Relaxed point defects in Zr8C4O (P-4m2)

Each is one defect in a periodic cell, named by the atoms that it adds and removes. Nearby atoms may have rearranged, and its site needn't be the most stable one. Unless it was free, the lattice is the bulk crystal's, which may come from another functional.

One interstitial Br atom (BrC20O5Zr40), relaxed in r2SCAN with the lattice free:
66
Lattice="0 0 9.6631 9.2816 -4.6576 0 4.6404 9.3144 0" pbc="T T T"
O 2.318 2.303 0.04
O 6.967 7.012 0.04
Zr 9.279 -2.316 0.129
Zr 4.644 2.344 0.129
Zr 9.284 2.328 0.121
Zr 4.642 6.97 0.129
Zr 9.288 6.973 0.129
Zr 4.89 0.005 2.29
Zr 9.215 0.019 2.32
C 9.284 2.328 2.349
Zr 9.352 4.638 2.32
Zr 4.643 4.657 2.317
Zr 13.677 4.652 2.29
C 9.285 -2.303 2.36
Br 2.323 0 2.422
C 4.645 2.342 2.364
C 4.64 6.972 2.364
C 9.282 6.959 2.36
Zr 6.963 -2.329 2.494
Zr 11.589 2.242 2.515
Zr 6.978 2.414 2.515
Zr 2.311 2.633 2.55
Zr 6.974 6.681 2.55
Zr 9.264 -2.297 4.7
Zr 9.284 2.328 4.7
Zr 4.655 2.369 4.703
Zr 4.631 6.945 4.703
Zr 9.303 6.954 4.7
C 6.963 -2.329 4.822
C 6.965 2.33 4.822
C 11.602 2.327 4.822
C 2.317 2.361 4.804
C 6.968 6.953 4.804
Zr 6.953 0.007 4.962
Zr 11.584 0.018 4.991
Zr 6.983 4.639 4.991
Zr 11.614 4.649 4.962
Zr 2.323 0 5.062
Zr 6.963 -2.329 7.122
Zr 2.319 2.337 7.123
Zr 6.956 2.33 7.135
Zr 11.611 2.326 7.135
Zr 6.966 6.977 7.123
C 2.323 0 7.28
Zr 4.649 0.009 7.324
C 6.959 0.002 7.286
Zr 9.282 0.004 7.322
C 2.318 4.652 7.297
Zr 4.643 4.657 7.331
C 6.968 4.662 7.297
Zr 9.286 4.652 7.322
C 11.608 4.654 7.286
Zr 4.636 9.305 7.324
Zr 2.323 0 9.426
Zr 6.977 0.001 9.498
Zr 11.601 0.009 9.506
Zr 6.966 4.648 9.506
Zr 11.59 4.655 9.498
O 6.963 -2.329 9.618
C 9.274 0.006 9.649
O 11.596 2.304 9.642
O 6.972 2.352 9.642
C 9.294 4.65 9.649
C 4.674 0.003 9.651
C 4.643 4.657 9.652
C 13.893 4.654 9.651
